Relaxed point defects in In7ScO12 (C2/c)

Each is one defect in a periodic cell, named by the atoms that it adds and removes. Nearby atoms may have rearranged, and its site needn't be the most stable one. Unless it was free, the lattice is the bulk crystal's, which may come from another functional.

One interstitial In atom (In29O48Sc4, charge +2, atomic moments summing to 0.7 μB), loosely relaxed in r2SCAN:
81
Lattice="7.1515 0 -7.1663 -7.1547 0 -7.1639 0 10.125 0" pbc="T T T"
In 1.536 7.58 -12.78
O 0.432 1.295 -12.729
O -0.323 8.764 -12.643
In -1.477 2.032 -12.529
O 0.025 5.972 -12.415
O -2.008 3.75 -11.075
O 1.998 8.703 -11.029
In 0.31 10.075 -10.982
O 1.639 4.074 -10.808
O -1.58 0.959 -10.702
In -3.555 10.121 -10.75
In -0.204 5.079 -10.505
O -1.934 6.514 -10.462
O 1.952 1.31 -10.403
Sc -3.561 5.362 -10.316
In -2.021 2.518 -9.179
O 3.236 6.496 -9.228
O -3.882 1.351 -9.074
O 3.849 3.689 -9.132
O -3.292 8.691 -9.128
O -0.061 9.189 -9.11
In 1.804 2.841 -8.958
In 1.779 7.991 -8.968
In -5.378 2.859 -8.92
In -5.37 7.969 -8.945
O -0.249 3.652 -8.808
O 0.35 6.4 -8.836
O 3.637 9.222 -8.82
In 5.591 2.522 -8.726
O -3.535 4.114 -8.747
In -1.506 7.61 -8.679
In 3.811 5.279 -7.672
O 1.602 1.31 -7.48
O -5.54 6.366 -7.522
O 5.547 6.494 -7.484
O -1.591 1.393 -7.446
In -3.329 10.106 -7.411
O 5.245 0.96 -7.193
In -0.012 5.044 -7.155
O -1.958 6.013 -7.238
Sc -0.041 10.072 -7.208
O -5.19 9.123 -7.113
O 2.046 4.071 -7.023
In 3.329 0.017 -6.95
O -5.61 3.653 -6.871
In -3.858 5.073 -6.885
O 1.59 8.727 -6.907
O -1.649 8.788 -6.842
O 5.382 3.73 -6.745
In 1.255 2.306 -5.586
O -3.642 0.896 -5.524
O -0.361 3.671 -5.457
O 3.548 5.944 -5.494
O 0.286 6.44 -5.529
In -1.86 2.126 -5.38
In 3.568 3.768 -5.411
In 5.371 7.249 -5.398
In -1.787 7.254 -5.388
O -0.092 0.782 -5.251
O -3.259 3.705 -5.309
O 3.882 8.789 -5.297
O 3.303 1.544 -5.236
O -3.851 6.484 -5.244
In -5.075 2.517 -5.124
In 2.004 7.623 -5.143
O 2.016 3.687 -3.887
O -1.946 8.803 -3.94
In 0.229 5.054 -3.815
In -3.57 5.053 -3.655
O 1.638 9.188 -3.646
Sc -3.577 10.114 -3.593
O -1.629 6.025 -3.546
O -2.007 1.404 -3.301
In -0.281 10.099 -3.325
O 1.902 6.423 -3.238
In -2.03 7.641 -2.1
O -0.065 4.113 -1.916
O 0.31 1.335 -1.704
O -0.265 8.693 -1.657
Sc 0.01 5.081 -0.01
In 0.029 10.066 -0.038

O in place of one Sc atom (In28O49Sc3, charge +1, atomic moments summing to 1.7 μB), loosely relaxed in r2SCAN:
80
Lattice="7.1515 0 -7.1663 -7.1547 0 -7.1639 0 10.125 0" pbc="T T T"
O -0.343 5.556 -13.972
O 0.249 1.404 -12.678
O -0.055 5.948 -12.655
O -0.29 8.724 -12.604
In -1.873 7.363 -12.401
In 2.013 2.486 -12.26
O -1.923 3.752 -11.077
In 0.242 0.001 -10.963
O 1.994 8.712 -11.008
O 1.575 4.145 -10.839
Sc 3.581 0.02 -10.732
O -1.644 0.972 -10.685
In 3.577 5.059 -10.731
O -1.88 6.463 -10.489
O 1.917 1.328 -10.407
In -0.29 4.989 -10.438
In -2.062 2.532 -9.181
O 3.783 3.64 -9.157
O -3.911 1.37 -9.057
O -3.28 8.723 -9.131
O -0.04 9.191 -9.087
In -5.349 7.935 -8.968
In 1.764 2.855 -8.946
O 0.363 6.389 -8.861
O 3.379 6.425 -8.906
In 1.81 7.947 -8.928
O -0.285 3.621 -8.768
O -3.509 4.163 -8.848
O 3.627 9.194 -8.813
In -1.516 7.618 -8.695
O 1.616 1.314 -7.497
In -3.321 0.024 -7.409
O -1.604 1.404 -7.428
In 3.774 4.975 -7.353
O -5.278 6.541 -7.436
O 5.735 6.377 -7.253
Sc -0.014 0.002 -7.153
In 7.131 0.002 -7.165
O 5.2 0.931 -7.209
O -1.933 6.049 -7.221
O 1.898 4.076 -7.096
In -0.02 5.053 -7.137
O -5.217 9.252 -7.135
In -3.83 5.113 -6.962
In 3.299 0.03 -6.937
O -5.376 3.525 -6.937
O 1.579 8.721 -6.885
O 5.285 3.641 -6.848
O -1.648 8.809 -6.829
In -5.493 7.694 -5.672
In 1.503 2.512 -5.608
O -3.629 0.914 -5.49
O -0.356 3.71 -5.451
O 3.555 6.054 -5.532
O 0.26 6.466 -5.507
In -1.805 2.162 -5.357
In 5.336 2.179 -5.362
In -1.781 7.266 -5.371
O -3.31 3.714 -5.318
O 3.848 8.836 -5.262
O 0.035 0.918 -5.225
O 3.269 1.412 -5.213
O -3.823 6.48 -5.139
In 1.998 7.605 -5.127
O 2.036 3.683 -3.916
O -1.935 8.822 -3.923
In 0.257 5.063 -3.798
In 3.533 0.038 -3.567
Sc 3.568 5.052 -3.596
O 1.599 9.151 -3.614
O -1.626 6.034 -3.503
In -0.268 0.012 -3.325
O -2.006 1.415 -3.288
O 1.963 6.386 -3.265
O -0.042 3.979 -2.058
In -2.03 7.622 -2.103
In 1.758 2.884 -1.858
O 0.32 1.285 -1.688
O -0.303 8.642 -1.594
In -1.526 2.567 -1.531

O in place of one Sc atom (In28O49Sc3, charge -1), loosely relaxed in r2SCAN:
80
Lattice="7.1515 0 -7.1663 -7.1547 0 -7.1639 0 10.125 0" pbc="T T T"
In 0.011 10.106 -14.311
O 0.272 1.416 -12.674
In 1.48 7.589 -12.686
O -0.336 8.852 -12.603
In -1.729 7.228 -12.409
O 0.067 6.207 -12.093
O -1.923 3.739 -11.062
In 0.254 0.026 -10.96
O 2.007 8.714 -10.968
O 1.633 4.082 -10.796
Sc -3.566 5.044 -10.754
In -3.573 0.007 -10.744
Sc 3.58 0.008 -10.738
O -1.633 0.98 -10.678
In 3.573 5.05 -10.731
In -0.257 5.038 -10.467
O 1.942 1.314 -10.414
O -2.059 6.457 -10.377
In -2.062 2.544 -9.189
O 3.821 3.63 -9.153
O -3.904 1.356 -9.057
O -3.321 8.72 -9.102
O -0.053 9.198 -9.083
In 1.798 2.856 -8.957
O 3.335 6.407 -8.962
O -3.509 4.181 -8.851
In 1.799 7.941 -8.926
O -0.275 3.632 -8.79
O 0.333 6.414 -8.802
O 3.636 9.179 -8.809
In 5.625 2.533 -8.673
In -1.545 7.594 -8.69
O 1.639 1.303 -7.501
O -5.973 6.498 -7.485
In -3.341 0.007 -7.398
O -1.596 1.398 -7.43
In 3.866 4.973 -7.382
O 5.811 6.56 -7.425
Sc 0 0.003 -7.162
O 5.222 0.895 -7.211
In 0.001 5.045 -7.156
O -1.969 6.005 -7.199
O 1.942 4.085 -7.12
O -5.182 9.067 -7.091
O -5.337 3.513 -6.945
O 5.31 3.62 -6.861
In -3.824 4.939 -6.894
O 1.601 8.718 -6.878
In 3.345 10.108 -6.915
O -1.639 8.795 -6.842
In 1.556 2.52 -5.625
O 3.604 6.026 -5.562
O -3.618 0.897 -5.499
O -0.312 3.689 -5.51
O 0.279 6.469 -5.521
In 5.369 2.201 -5.38
In -1.812 7.249 -5.395
In -1.774 2.149 -5.335
O -3.903 6.436 -5.308
O 3.922 8.752 -5.254
O 0.056 0.914 -5.232
O 3.296 1.373 -5.222
O -3.198 3.698 -5.2
In -5.118 2.526 -5.142
In 2.067 7.568 -5.141
O 2.069 3.672 -3.932
O -1.948 8.804 -3.948
In 0.249 5.047 -3.844
O 1.629 9.155 -3.668
O -1.659 6.054 -3.557
In -0.25 0.017 -3.333
O -1.988 1.368 -3.279
O 1.941 6.383 -3.242
O -0.096 3.833 -2.256
In -2.024 7.621 -2.089
In 1.742 2.907 -1.795
In 1.761 7.968 -1.841
O 0.365 1.251 -1.654
O -0.28 8.711 -1.674
O -0.085 5.797 -0.628

O in place of one Sc atom (In28O49Sc3, charge -3), loosely relaxed in r2SCAN:
80
Lattice="7.1515 0 -7.1663 -7.1547 0 -7.1639 0 10.125 0" pbc="T T T"
O 0.236 1.395 -12.712
O -0.325 8.771 -12.722
O -0.152 5.724 -12.493
O 0.612 6.616 -11.461
O -1.963 3.694 -11.059
O 2.029 8.819 -11.089
In 0.24 10.097 -11.053
O 1.575 4.026 -10.814
In 3.508 5.077 -10.786
O -1.637 0.947 -10.719
O -2.023 6.443 -10.476
O 1.921 1.315 -10.44
In -0.303 4.987 -10.44
In -2.085 2.527 -9.216
O 3.811 3.66 -9.189
In 5.079 7.597 -9.228
O -3.915 1.35 -9.107
O 3.167 6.4 -9.141
In 1.739 7.924 -9.066
O -3.287 8.726 -9.131
O -0.065 9.182 -9.141
In 1.805 2.857 -8.977
O -3.502 4.158 -8.867
O 3.566 9.199 -8.863
O -0.293 3.593 -8.768
O 0.276 6.394 -8.756
In 5.621 2.601 -8.693
In -1.567 7.551 -8.72
O 1.628 1.297 -7.522
O -1.592 1.394 -7.458
O -5.285 6.54 -7.482
In -3.319 0.031 -7.44
In 3.867 5.081 -7.434
O 5.266 6.674 -7.43
O 5.179 0.901 -7.263
O -1.967 5.99 -7.214
O -5.21 9.281 -7.186
Sc 0.002 10.103 -7.195
O 1.94 4.085 -7.144
In -0.016 5.036 -7.144
O -5.336 3.46 -6.956
In 3.32 10.069 -6.952
O 5.247 3.622 -6.863
In -3.915 5.039 -6.945
O 1.571 8.692 -6.925
O -1.637 8.791 -6.859
In -5.49 7.685 -5.732
In 1.556 2.52 -5.647
O -3.592 0.907 -5.521
O -0.308 3.683 -5.491
O 3.463 5.945 -5.498
O 0.259 6.462 -5.519
In -1.79 2.17 -5.359
In 5.343 2.199 -5.411
In -1.792 7.242 -5.383
In 5.386 7.176 -5.424
O 0.046 0.901 -5.264
O 3.279 1.352 -5.25
O 3.896 8.745 -5.277
In -5.13 2.514 -5.166
O -3.224 3.716 -5.241
O -3.787 6.491 -5.222
In 2.048 7.55 -5.163
O 2.028 3.632 -3.914
O -1.943 8.819 -3.942
In 0.234 5.052 -3.81
O 1.625 9.137 -3.678
Sc -3.568 0.034 -3.583
Sc 3.558 5.042 -3.61
In 3.572 10.107 -3.609
O -1.645 6.047 -3.537
In -0.257 0 -3.354
O -1.982 1.412 -3.301
O 1.92 6.369 -3.277
O -0.078 3.97 -2.128
In 1.734 2.923 -1.794
In 1.781 7.916 -1.826
O 0.315 1.298 -1.721
O -0.271 8.691 -1.694
In -0.038 10.119 -0.05

O in place of one Sc atom (In28O49Sc3, charge -5), loosely relaxed in r2SCAN:
80
Lattice="7.1515 0 -7.1663 -7.1547 0 -7.1639 0 10.125 0" pbc="T T T"
In -0.037 0.03 -14.244
O 0.215 1.447 -12.616
O -0.343 8.833 -12.57
In -1.734 7.197 -12.487
O 0.101 6.152 -12.241
O -1.839 3.726 -11.043
O 1.969 8.706 -11.028
In 0.243 10.113 -10.945
O 1.591 3.996 -10.822
In 3.518 4.981 -10.757
O -1.646 0.965 -10.657
Sc -3.514 5.038 -10.718
Sc 3.585 10.046 -10.71
In -3.616 10.101 -10.684
In -0.203 5.077 -10.501
O 1.934 1.285 -10.41
O -1.941 6.46 -10.402
In -2.028 2.522 -9.163
O 3.789 3.597 -9.134
O 3.209 6.343 -9.149
O -3.265 8.757 -9.075
O -3.903 1.358 -9.044
In 1.836 7.926 -8.959
O -0.038 9.191 -9.044
In 1.79 2.825 -8.934
O -0.249 3.636 -8.776
O -3.444 4.104 -8.812
O 0.338 6.413 -8.788
O 3.525 9.259 -8.822
In -1.576 7.57 -8.655
In 5.594 2.548 -8.649
O 1.611 1.299 -7.45
O -1.579 1.361 -7.413
In 3.865 5.111 -7.392
O -4.865 6.673 -7.437
In -3.369 10.1 -7.396
O 4.918 6.973 -7.285
O 5.154 0.956 -7.153
O -1.909 5.974 -7.174
O 1.968 4.09 -7.119
In 0.033 5.05 -7.107
O -5.268 9.248 -7.069
Sc 0.001 10.091 -7.109
O -5.392 3.495 -6.964
O 5.31 3.684 -6.865
In -3.862 4.991 -6.911
In 3.339 10.049 -6.888
O 1.599 8.685 -6.844
O -1.637 8.769 -6.787
In -5.596 7.552 -5.654
In 1.547 2.56 -5.571
O -3.592 0.869 -5.485
O -0.291 3.662 -5.53
O 0.314 6.473 -5.468
In 5.319 2.242 -5.366
O 3.537 5.864 -5.435
In -1.854 7.189 -5.361
In -1.753 2.154 -5.288
O -3.243 3.634 -5.259
O 0.049 0.892 -5.177
O 3.262 1.367 -5.179
In -5.115 2.472 -5.177
O 3.898 8.771 -5.173
O -3.892 6.414 -5.116
In 2.117 7.533 -5.103
O 2.135 3.667 -3.878
O -1.937 8.726 -3.882
O -1.756 5.858 -3.739
In 0.287 5.225 -3.63
O 1.578 9.13 -3.585
O -2.029 1.333 -3.252
O 2.223 6.434 -3.297
In -0.268 0.03 -3.246
O -0.146 3.562 -2.548
In -1.819 7.396 -2.069
O 0.006 6.394 -1.93
In 1.734 2.901 -1.805
In 1.555 7.805 -1.785
O 0.355 1.296 -1.56
O -0.423 8.925 -1.549

O in place of one Sc atom (In28O49Sc3, charge +2, atomic moments summing to 2.6 μB), loosely relaxed in r2SCAN:
80
Lattice="7.1515 0 -7.1663 -7.1547 0 -7.1639 0 10.125 0" pbc="T T T"
O -0.35 5.57 -13.958
O 0.252 1.4 -12.687
O -0.05 5.964 -12.65
O -0.296 8.737 -12.606
In -1.803 2.174 -12.505
In -1.874 7.365 -12.387
In 2.009 2.488 -12.256
O -1.922 3.753 -11.084
In 0.245 0.001 -10.955
O 1.994 8.706 -11
O 1.585 4.15 -10.835
Sc 3.571 0.015 -10.742
O -1.637 0.973 -10.677
In 3.571 5.065 -10.734
O -1.887 6.453 -10.483
O 1.915 1.331 -10.408
In -0.283 4.992 -10.434
In -2.048 2.523 -9.174
O 3.791 3.647 -9.143
O -3.29 8.708 -9.133
O -0.043 9.19 -9.086
O -3.907 1.35 -9.041
In 1.767 2.855 -8.939
O 0.368 6.388 -8.858
O 3.382 6.433 -8.917
In 1.809 7.952 -8.921
O -0.278 3.622 -8.766
O -3.508 4.144 -8.841
O 3.636 9.208 -8.813
In -1.513 7.617 -8.699
O 1.625 1.318 -7.49
O -5.315 6.497 -7.454
In -3.314 0.003 -7.401
O -1.603 1.402 -7.426
In 3.769 5.002 -7.361
Sc -0.008 0.006 -7.158
In 7.134 0 -7.166
O 5.195 0.971 -7.21
O -1.929 6.047 -7.224
O 5.738 6.375 -7.236
O 1.911 4.077 -7.081
In -0.01 5.056 -7.137
O -5.215 9.196 -7.137
In -3.798 5.093 -6.957
In 3.296 0.036 -6.934
O -5.4 3.556 -6.935
O 5.326 3.644 -6.876
O 1.583 8.724 -6.888
O -1.645 8.808 -6.835
In 1.503 2.512 -5.598
In -5.521 7.683 -5.646
O -3.644 0.913 -5.5
O 3.553 6.047 -5.525
O 0.261 6.474 -5.507
In -1.805 2.162 -5.375
O -0.359 3.721 -5.441
In -1.778 7.273 -5.381
O -3.316 3.711 -5.324
O 3.852 8.843 -5.264
O 0.037 0.926 -5.231
O 3.286 1.429 -5.204
O -3.836 6.48 -5.179
In 2.002 7.609 -5.136
O 1.996 3.677 -3.878
O -1.939 8.821 -3.93
In 0.255 5.078 -3.809
In 3.539 0.036 -3.566
Sc 3.567 5.049 -3.588
O 1.6 9.156 -3.625
O -1.634 6.032 -3.509
In -0.269 0.004 -3.351
O -2.008 1.412 -3.311
O 1.954 6.384 -3.259
In -2.03 7.634 -2.107
O -0.046 3.987 -2.019
In 1.78 2.864 -1.846
In 1.8 7.946 -1.826
O 0.31 1.294 -1.701
In -1.556 2.527 -1.563
O -0.3 8.651 -1.597

O in place of one Sc atom (In28O49Sc3, charge -2, atomic moments summing to 0.9 μB), loosely relaxed in r2SCAN:
80
Lattice="7.1515 0 -7.1663 -7.1547 0 -7.1639 0 10.125 0" pbc="T T T"
O -0.215 5.477 -12.836
O 0.238 1.383 -12.694
O -0.292 8.708 -12.666
O 0.58 6.222 -11.955
O -1.94 3.715 -11.055
O 1.999 8.76 -11.064
In 0.234 10.108 -11.02
O 1.565 4.046 -10.813
In 3.56 5.059 -10.76
O -1.646 0.956 -10.705
O -1.918 6.471 -10.569
O 1.92 1.311 -10.433
In -0.312 4.968 -10.409
In -2.089 2.539 -9.199
O 3.802 3.653 -9.176
In 5.087 7.603 -9.214
O -3.917 1.37 -9.09
O 3.184 6.401 -9.122
O -3.284 8.731 -9.145
O -0.057 9.185 -9.122
In 1.803 2.859 -8.97
In 1.763 7.942 -9.001
O -3.493 4.182 -8.871
O -0.293 3.598 -8.755
O 0.29 6.398 -8.833
O 3.571 9.206 -8.843
In 5.612 2.586 -8.682
In -1.564 7.574 -8.73
O 1.615 1.311 -7.513
O -5.198 6.579 -7.468
In -3.307 0.044 -7.44
O -1.597 1.404 -7.447
In 3.851 5.073 -7.411
O 5.265 6.675 -7.39
O 5.183 0.883 -7.23
O -1.947 6.016 -7.231
O -5.208 9.316 -7.183
Sc -0.013 10.118 -7.171
In 7.107 10.111 -7.189
O 1.931 4.098 -7.142
In -0.01 5.053 -7.148
O -5.329 3.483 -6.943
O 5.219 3.606 -6.86
In -3.883 5.045 -6.941
O 1.56 8.705 -6.905
O -1.644 8.797 -6.852
In 3.298 10.108 -6.944
In -5.394 7.754 -5.746
In 1.543 2.539 -5.639
O -3.596 0.9 -5.508
O -0.315 3.697 -5.491
O 3.444 5.982 -5.49
O 0.254 6.468 -5.521
In 5.339 2.19 -5.394
In -1.781 7.252 -5.373
In 5.289 7.272 -5.433
In -1.79 2.171 -5.339
O 3.852 8.798 -5.27
O 0.041 0.912 -5.241
O 3.267 1.383 -5.238
In -5.121 2.504 -5.158
O -3.221 3.718 -5.226
O -3.77 6.489 -5.178
In 2.014 7.578 -5.14
O 2.047 3.655 -3.916
O -1.944 8.819 -3.924
In 0.24 5.054 -3.812
O 1.609 9.151 -3.652
Sc -3.569 0.025 -3.574
In 3.547 0.018 -3.595
Sc 3.552 5.047 -3.614
O -1.62 6.059 -3.508
In -0.269 0.011 -3.328
O -2 1.403 -3.284
O 1.923 6.377 -3.267
O -0.089 3.933 -2.152
In 1.728 2.927 -1.78
In 1.781 7.927 -1.825
O 0.313 1.29 -1.69
O -0.272 8.683 -1.66

O in place of one Sc atom (In28O49Sc3, charge -4, atomic moments summing to 0.9 μB), loosely relaxed in r2SCAN:
80
Lattice="7.1515 0 -7.1663 -7.1547 0 -7.1639 0 10.125 0" pbc="T T T"
In -0.007 0.01 -14.248
In 1.515 7.536 -12.796
O 0.236 1.435 -12.619
O -0.34 8.832 -12.572
In -1.745 7.198 -12.463
O 0.079 6.152 -12.187
O -1.855 3.719 -11.039
O 1.98 8.707 -11.024
In 0.252 10.123 -10.949
O 1.614 4.026 -10.817
In 3.546 5.023 -10.763
O -1.643 0.958 -10.653
Sc -3.519 5.037 -10.725
In -3.606 10.098 -10.688
Sc 3.585 10.071 -10.721
In -0.218 5.061 -10.481
O 1.947 1.294 -10.401
O -1.974 6.457 -10.386
In -2.033 2.526 -9.164
O 3.209 6.371 -9.155
O 3.814 3.632 -9.142
O -3.31 8.716 -9.058
O -0.039 9.2 -9.05
O -3.894 1.342 -9.041
In 1.819 7.938 -8.959
In 1.815 2.847 -8.94
O -0.247 3.634 -8.776
O -3.458 4.115 -8.818
O 0.329 6.419 -8.784
O 3.575 9.225 -8.822
In -1.558 7.587 -8.667
In 5.598 2.542 -8.642
O 1.635 1.305 -7.464
O -5.295 6.462 -7.453
O -1.575 1.383 -7.405
In 3.88 5.105 -7.388
In -3.353 10.114 -7.386
O 4.97 6.927 -7.27
O 5.181 0.927 -7.162
O -1.94 6.001 -7.183
O 1.967 4.101 -7.126
In 0.017 5.052 -7.125
O -5.225 9.171 -7.068
Sc 0.013 10.118 -7.117
O -5.36 3.455 -6.96
O 5.308 3.662 -6.856
In -3.892 5.011 -6.932
O 1.605 8.695 -6.853
In 3.351 10.053 -6.888
O -1.625 8.792 -6.801
In 1.566 2.555 -5.594
O -3.588 0.888 -5.483
O -0.282 3.694 -5.51
O 0.301 6.475 -5.479
In 5.334 2.224 -5.363
O 3.512 5.877 -5.434
In -1.812 7.229 -5.365
In -1.75 2.172 -5.285
O 0.06 0.915 -5.185
O 3.276 1.359 -5.186
In -5.105 2.49 -5.158
O -3.219 3.68 -5.243
O -3.85 6.446 -5.202
O 3.901 8.764 -5.173
In 2.11 7.538 -5.11
O 2.133 3.656 -3.89
O -1.921 8.762 -3.889
In 0.318 5.141 -3.713
O -1.699 5.97 -3.639
O 1.586 9.128 -3.603
In -0.255 0.039 -3.258
O 2.153 6.415 -3.285
O -2.019 1.341 -3.25
O -0.135 3.557 -2.535
In -1.921 7.514 -2.026
O -0.065 6.278 -1.899
In 1.74 2.888 -1.801
In 1.621 7.84 -1.789
O 0.368 1.269 -1.567
O -0.351 8.863 -1.57

O in place of one In atom (In27O49Sc4, charge +1, atomic moments summing to 1.7 μB), loosely relaxed in r2SCAN:
80
Lattice="7.1515 0 -7.1663 -7.1547 0 -7.1639 0 10.125 0" pbc="T T T"
O 0.247 1.35 -12.716
O -0.281 8.657 -12.621
O 0.213 5.781 -12.232
O -2.138 3.666 -11.104
In 0.24 0.004 -10.973
O 1.458 4.304 -10.992
O 0.268 5.049 -11.032
O 2 8.78 -11.005
O -1.628 0.971 -10.706
Sc -3.561 5.087 -10.711
In -3.58 10.124 -10.741
O 1.926 1.448 -10.475
O -2.108 6.556 -10.506
In -2.016 2.574 -9.208
O 3.749 3.659 -9.161
O -3.881 1.347 -9.056
In 5.122 7.613 -9.149
O -3.297 8.69 -9.11
O -0.047 9.217 -9.099
O 3.289 6.418 -9.028
In 1.731 2.845 -8.901
In -5.365 7.914 -8.945
In 1.794 7.97 -8.932
O -3.554 4.139 -8.782
O 3.625 9.209 -8.808
In 5.568 2.52 -8.731
O -0.234 3.544 -8.723
O 0.341 6.482 -8.718
In -1.515 7.556 -8.734
O 1.637 1.293 -7.481
O -1.597 1.416 -7.435
In 3.793 5.055 -7.372
O -5.58 6.397 -7.4
In -3.289 10.117 -7.435
O 5.61 6.451 -7.337
O 5.19 0.956 -7.226
In -0.033 5.037 -7.198
O -1.983 6.029 -7.194
Sc -0.007 10.122 -7.159
In 7.125 10.093 -7.18
O 1.942 4.07 -7.077
O -5.196 9.183 -7.132
O -5.591 3.63 -6.912
O 5.479 3.723 -6.872
In -3.855 5.065 -6.904
O 1.581 8.727 -6.872
In 3.302 10.123 -6.91
O -1.632 8.8 -6.848
In 1.518 2.52 -5.591
In -5.506 7.684 -5.614
O -3.612 0.892 -5.529
O -0.362 3.72 -5.459
O 3.486 5.996 -5.51
O 0.267 6.463 -5.532
In -1.799 2.175 -5.377
In 5.338 2.179 -5.391
In -1.75 7.284 -5.374
In 5.309 7.235 -5.328
O 3.887 8.794 -5.276
O 0.036 0.926 -5.229
O 3.285 1.406 -5.214
In -5.114 2.423 -5.25
O -3.343 3.703 -5.21
O -3.831 6.487 -5.183
In 2.016 7.59 -5.122
O -1.948 8.82 -3.9
O 1.953 3.661 -3.844
In 0.264 5.068 -3.84
Sc -3.555 0.021 -3.563
In -3.485 5.11 -3.565
O 1.626 9.15 -3.621
O -1.59 6.074 -3.495
O -1.999 1.422 -3.312
In -0.249 10.123 -3.35
O 1.905 6.38 -3.221
O -0.092 4.127 -1.948
In 1.792 2.865 -1.828
O 0.303 1.346 -1.699
O -0.273 8.701 -1.63
Sc -0.016 4.992 -0.105

O in place of one In atom (In27O49Sc4, charge -1), loosely relaxed in r2SCAN:
80
Lattice="7.1515 0 -7.1663 -7.1547 0 -7.1639 0 10.125 0" pbc="T T T"
O 0.247 1.374 -12.707
O -0.296 8.688 -12.618
In -1.808 7.191 -12.447
O 0.257 5.804 -12.325
O -2.247 3.607 -11.125
O 0.287 5.002 -11.096
In 0.249 0.007 -10.975
O 1.548 4.259 -11.017
O 1.999 8.761 -10.995
Sc 3.582 0.014 -10.731
O -1.627 0.934 -10.708
Sc -3.502 5.075 -10.715
In -3.567 10.104 -10.733
O 1.936 1.415 -10.455
O -2.131 6.574 -10.492
In -2.008 2.593 -9.243
O 3.76 3.654 -9.16
O -3.889 1.349 -9.06
In 5.125 7.604 -9.149
O -3.299 8.708 -9.077
O -0.039 9.26 -9.088
O 3.302 6.423 -9.015
In 1.697 2.882 -8.935
In -5.348 7.912 -8.944
In 1.782 7.966 -8.9
O -3.561 4.145 -8.775
In -1.496 7.545 -8.755
O 3.622 9.21 -8.8
In 5.569 2.524 -8.73
O -0.248 3.554 -8.73
O 0.355 6.538 -8.647
O 1.633 1.316 -7.494
O -1.619 1.408 -7.438
In 3.803 5.051 -7.374
O -5.57 6.39 -7.433
In -3.301 10.122 -7.422
O 5.617 6.457 -7.344
Sc -0.015 0.013 -7.173
O 5.189 0.96 -7.216
In -0.027 5.053 -7.238
O -1.988 6.034 -7.19
In 7.13 10.099 -7.164
O 1.952 4.077 -7.085
O -5.207 9.167 -7.108
O -5.582 3.625 -6.923
O 5.485 3.722 -6.88
In -3.848 5.069 -6.911
In 3.298 10.123 -6.899
O -1.625 8.806 -6.836
O 1.582 8.762 -6.834
In 1.522 2.533 -5.604
In -5.552 7.633 -5.589
O -3.628 0.901 -5.514
O -0.361 3.724 -5.482
O 3.494 5.987 -5.522
O 0.268 6.463 -5.52
In -1.8 2.178 -5.395
In 5.315 2.19 -5.37
In -1.748 7.277 -5.381
O 3.905 8.77 -5.277
O 0.03 0.933 -5.226
O 3.254 1.367 -5.212
In -5.129 2.474 -5.208
O -3.312 3.709 -5.232
O -3.825 6.499 -5.198
In 2.034 7.573 -5.117
O -1.947 8.814 -3.892
O 1.921 3.661 -3.849
In 0.261 5.064 -3.842
In -3.537 5.119 -3.569
O 1.628 9.149 -3.616
O -1.606 6.063 -3.498
O -1.998 1.414 -3.314
In -0.248 10.122 -3.349
O 1.901 6.381 -3.226
O -0.095 4.123 -1.944
In 1.797 2.875 -1.838
O 0.3 1.345 -1.693
O -0.272 8.706 -1.628
Sc -0.009 4.992 -0.066

O in place of one In atom (In27O49Sc4, charge -3), loosely relaxed in r2SCAN:
80
Lattice="7.1515 0 -7.1663 -7.1547 0 -7.1639 0 10.125 0" pbc="T T T"
In 0.001 0.001 -14.316
Sc -0.012 5.033 -14.259
O 0.279 1.419 -12.692
O -0.29 8.788 -12.621
In -1.796 2.211 -12.527
In -1.795 7.216 -12.424
O -0.282 4.823 -12.328
In 2 2.607 -12.248
O 0.107 6.239 -12.14
O -2.346 3.542 -11.09
In 0.273 0.013 -10.977
O 2.021 8.729 -10.998
O 1.749 4.064 -10.769
In -3.561 -0.001 -10.73
Sc 3.572 0.021 -10.728
O -1.613 0.93 -10.696
Sc -3.519 5.076 -10.718
In 3.557 5.061 -10.717
O 1.945 1.293 -10.39
O -2.249 6.623 -10.447
In -2.015 2.597 -9.224
O -3.893 1.361 -9.052
O 3.864 3.637 -9.088
In 5.125 7.584 -9.147
O -3.298 8.747 -9.058
O -0.037 9.239 -9.091
In -5.353 2.908 -8.966
In 1.717 2.934 -8.987
O 3.298 6.42 -8.999
In -5.333 7.906 -8.943
In 1.785 7.936 -8.925
O -3.542 4.169 -8.78
O 3.629 9.197 -8.796
O 0.34 6.522 -8.657
In -1.504 7.543 -8.745
O -0.282 3.478 -8.59
O 1.644 1.333 -7.501
In -3.31 0.015 -7.392
O -1.626 1.369 -7.428
In 3.847 5.03 -7.373
O -5.503 6.402 -7.435
O 5.584 6.476 -7.354
Sc 0 0.016 -7.186
O 5.21 0.929 -7.207
In -0.016 5.048 -7.224
O -1.97 6.042 -7.186
O 1.967 4.095 -7.08
O -5.198 9.176 -7.109
In 3.303 0.007 -6.912
O -5.514 3.618 -6.925
O 5.473 3.654 -6.908
In -3.824 5.06 -6.906
O -1.619 8.804 -6.818
O 1.586 8.75 -6.844
In 1.541 2.546 -5.617
In -5.539 7.638 -5.602
O -3.649 0.931 -5.489
O -0.333 3.712 -5.459
O 3.498 5.993 -5.524
O 0.264 6.459 -5.505
In -1.788 2.171 -5.398
In -1.76 7.257 -5.366
O -3.212 3.725 -5.295
O 3.901 8.778 -5.274
O 0.05 0.919 -5.229
O 3.266 1.366 -5.219
O -3.811 6.497 -5.195
In 2.04 7.563 -5.122
O -1.93 8.798 -3.885
O 1.913 3.657 -3.839
In 0.237 5.047 -3.805
O 1.639 9.145 -3.619
O -1.632 6.036 -3.493
O -1.972 1.395 -3.314
In -0.243 10.109 -3.347
O 1.877 6.381 -3.23
O -0.067 4.116 -1.91
O 0.331 1.326 -1.703
In -1.537 2.519 -1.556
O -0.257 8.698 -1.623
